Relaxed structures: I41/amd Sn(100) on P6/mmm ZrB2(10-11)

3 cells of Sn(100) on 4 of ZrB2(10-11), with [001] along [1-210]; the film is strained by +2.4% and −0.7% in the plane and −0.9% along its normal. The learned potential PET-MAD placed the film on the substrate, for up to three pairs of terminations. DFT then relaxed up to 6 Å on each side of the interface, with the rest of the substrate held and the rest of the film rigid, and the same atoms of each slab alone.

The interface (B48Sn24Zr24), relaxed in r2SCAN+rVV10:
96
Lattice="3.1646 0 0 0 17.9301 0 0 0 35.84" pbc="T T F"
B 0.002 2.47 6.797
B 1.584 6.952 6.797
B 0.002 11.435 6.797
B 1.584 15.917 6.797
Zr 1.583 0.571 7.045
Zr 0.001 5.054 7.045
Zr 1.583 9.536 7.045
Zr 0.001 14.019 7.045
B 1.584 3.08 7.274
B 0.002 7.563 7.274
B 1.584 12.045 7.274
B 0.002 16.528 7.274
B 1.583 4.227 8.824
B 0.001 8.71 8.824
B 1.583 13.192 8.824
B 0.001 17.674 8.824
Zr 3.164 2.265 9.22
Zr 1.582 6.747 9.22
Zr 3.164 11.23 9.22
Zr 1.582 15.712 9.22
B 1.582 0.307 9.529
B 0 4.79 9.529
B 1.582 9.273 9.529
B 0 13.755 9.529
B 1.583 1.422 10.998
B 0 5.905 10.998
B 1.583 10.387 10.998
B 0 14.87 10.998
Zr 1.582 3.949 11.353
Zr 0 8.432 11.353
Zr 1.582 12.914 11.353
Zr 0 17.397 11.353
B 0 1.976 11.71
B 1.582 6.459 11.71
B 0 10.941 11.71
B 1.582 15.424 11.71
B 0 3.093 13.156
B 1.582 7.576 13.156
B 0 12.058 13.156
B 1.582 16.541 13.156
Zr 1.583 1.127 13.526
Zr 3.164 5.616 13.509
Zr 1.583 10.092 13.527
Zr 0 14.581 13.509
B 1.582 3.658 13.869
B 3.164 8.142 13.881
B 1.582 12.623 13.87
B 0 17.107 13.881
B 1.582 4.774 15.329
B 1.582 13.739 15.329
B 0.001 0.296 15.376
B 3.164 9.261 15.377
Zr 0.001 2.82 15.667
Zr 1.581 7.301 15.676
Zr 0 11.784 15.669
Zr 1.582 16.265 15.674
B 3.164 5.346 16.026
B 0 14.311 16.027
B 1.583 0.861 16.089
B 1.582 9.826 16.091
B 1.584 2.009 17.537
B 3.163 6.469 17.456
B 1.584 10.974 17.541
B 3.164 15.437 17.454
Zr 1.582 4.539 17.846
Zr 1.582 13.505 17.846
Zr 0.002 0.025 17.937
Zr 3.159 8.989 17.938
B 0.002 2.571 18.093
B 1.58 6.986 18.079
B 0 11.536 18.099
B 1.582 15.952 18.076
Sn 3.13 3.66 20.4
Sn 1.615 6.669 20.37
Sn 3.129 12.649 20.411
Sn 1.608 15.649 20.375
Sn 1.649 0.934 20.532
Sn 1.617 9.933 20.532
Sn 1.121 0.843 23.444
Sn 0.437 3.811 23.375
Sn 0.476 12.78 23.407
Sn 1.145 6.775 23.456
Sn 0.954 9.787 23.453
Sn 1.069 15.759 23.502
Sn 2.338 0.817 26.335
Sn 2.613 3.812 26.336
Sn 2.338 6.794 26.335
Sn 2.613 9.788 26.336
Sn 2.338 12.77 26.335
Sn 2.613 15.765 26.336
Sn 0.901 0.832 29.059
Sn 0.868 3.816 29.061
Sn 0.901 6.809 29.059
Sn 0.868 9.793 29.061
Sn 0.901 12.786 29.059
Sn 0.868 15.77 29.061

The strained slab of I41/amd Sn(100) alone (Sn24), relaxed in r2SCAN+rVV10:
24
Lattice="3.1646 0 0 0 17.9301 0 0 0 21.6" pbc="T T F"
Sn 2.356 0.804 6.614
Sn 2.35 3.792 6.616
Sn 2.353 6.781 6.611
Sn 2.347 9.771 6.609
Sn 2.349 12.761 6.617
Sn 2.353 15.747 6.615
Sn 0.828 0.796 9.324
Sn 0.709 3.782 9.325
Sn 0.83 6.771 9.322
Sn 0.709 9.76 9.319
Sn 0.826 12.75 9.329
Sn 0.712 15.737 9.326
Sn 2.227 0.792 12.266
Sn 2.502 3.786 12.266
Sn 2.227 6.769 12.266
Sn 2.502 9.763 12.266
Sn 2.227 12.745 12.266
Sn 2.502 15.74 12.266
Sn 0.79 0.807 14.99
Sn 0.757 3.791 14.991
Sn 0.79 6.784 14.99
Sn 0.757 9.768 14.991
Sn 0.79 12.761 14.99
Sn 0.757 15.745 14.991
